Relaxed structures: I4/mcm TlInSe2(110) on P63/mmc MoSe2(0001)

1 cell of TlInSe2(110) on 4 of MoSe2(0001), with [1-11] along [11-20]; the film is strained by +0.5% and −3.6% in the plane and +1.6% along its normal. The learned potential PET-MAD placed the film on the substrate, for up to three pairs of terminations. DFT then relaxed up to 6 Å on each side of the interface, with the rest of the substrate held and the rest of the film rigid, and the same atoms of each slab alone.

The interface (8 In, 16 Mo, 48 Se and 8 Tl atoms), relaxed in r2SCAN+rVV10:
80
Lattice="6.6199 0 0 -3.31 5.733 0 0 0 64" pbc="T T F"
Se 1.66 0.955 7.697
Se 4.97 0.955 7.697
Se 0.005 3.822 7.697
Se 3.315 3.822 7.697
Mo 0.003 1.91 9.351
Mo 3.313 1.91 9.351
Mo -1.652 4.777 9.351
Mo 1.658 4.777 9.351
Se 1.657 0.954 11
Se 4.967 0.954 11
Se 0.002 3.821 11
Se 3.312 3.821 11
Se 0 1.911 14.285
Se 3.31 1.911 14.285
Se -1.655 4.777 14.285
Se 1.655 4.777 14.285
Mo 1.655 0.956 15.944
Mo 4.965 0.956 15.944
Mo 0 3.822 15.944
Mo 3.31 3.822 15.944
Se 0 1.911 17.604
Se 3.31 1.911 17.604
Se -1.655 4.777 17.604
Se 1.655 4.777 17.604
Se 1.655 0.956 20.848
Se 4.965 0.956 20.848
Se 0 3.822 20.848
Se 3.31 3.822 20.848
Mo 0 1.911 22.507
Mo 3.31 1.911 22.507
Mo -1.655 4.777 22.507
Mo 1.655 4.777 22.507
Se 1.655 0.956 24.166
Se 4.965 0.956 24.166
Se 0 3.822 24.166
Se 3.31 3.822 24.166
Se -0.01 1.918 27.444
Se 3.297 1.917 27.444
Se -1.666 4.778 27.447
Se 1.643 4.776 27.446
Mo 1.643 0.956 29.1
Mo 4.954 0.958 29.092
Mo -0.013 3.827 29.109
Mo 3.3 3.827 29.108
Se -0.016 1.907 30.753
Se 3.303 1.907 30.751
Se -1.667 4.784 30.769
Se 1.644 4.79 30.76
Tl 1.666 2.819 33.765
Se 4.981 2.82 34.243
Se 1.716 1 36.295
In 5.732 1.364 36.262
In -2.394 4.271 36.264
Se 1.623 4.635 36.292
Se 4.978 2.816 38.295
Tl 1.668 2.816 39.158
Tl 0.015 5.684 39.175
Se 3.323 5.684 40.046
In -0.794 1.393 42.066
Se 3.257 1.797 42.066
Se 0.082 3.84 42.066
In 4.133 4.246 42.066
Se 3.32 5.684 44.086
Tl 1.67 2.817 44.972
Tl 0.013 5.683 44.955
Se 4.978 2.818 45.843
Se 1.737 0.973 47.863
In 5.788 1.379 47.862
In -2.449 4.259 47.862
Se 1.602 4.664 47.863
Se 4.975 2.817 49.882
Tl 1.668 2.816 50.752
Tl 0.015 5.684 50.769
Se 3.324 5.685 51.655
In -0.724 1.417 53.689
Se 3.289 1.757 53.655
Se 0.052 3.878 53.656
In 4.066 4.221 53.685
Se 3.316 5.678 55.694
Tl 0.015 5.679 56.206

The strained slab of I4/mcm TlInSe2(110) alone (8 In, 16 Se and 8 Tl atoms), relaxed in r2SCAN+rVV10:
32
Lattice="6.6199 0 0 -3.31 5.733 0 0 0 35.84" pbc="T T F"
Tl 1.666 2.817 6.677
Se 4.966 2.811 7.189
Se 1.704 1.009 9.23
In 5.715 1.352 9.197
In -2.386 4.281 9.194
Se 1.626 4.622 9.231
Se 4.973 2.817 11.225
Tl 1.663 2.815 12.115
Tl 0.01 5.682 12.132
Se 3.318 5.683 13.003
In -0.799 1.391 15.022
Se 3.252 1.796 15.023
Se 0.077 3.838 15.023
In 4.128 4.244 15.022
Se 3.315 5.682 17.042
Tl 1.665 2.816 17.929
Tl 0.008 5.681 17.912
Se 4.973 2.816 18.799
Se 1.732 0.972 20.819
In 5.784 1.378 20.819
In -2.454 4.258 20.819
Se 1.597 4.662 20.819
Se 4.97 2.816 22.839
Tl 1.663 2.815 23.708
Tl 0.01 5.682 23.725
Se 3.318 5.684 24.611
In -0.729 1.415 26.646
Se 3.284 1.755 26.611
Se 0.047 3.877 26.612
In 4.061 4.219 26.642
Se 3.311 5.677 28.65
Tl 0.01 5.677 29.163
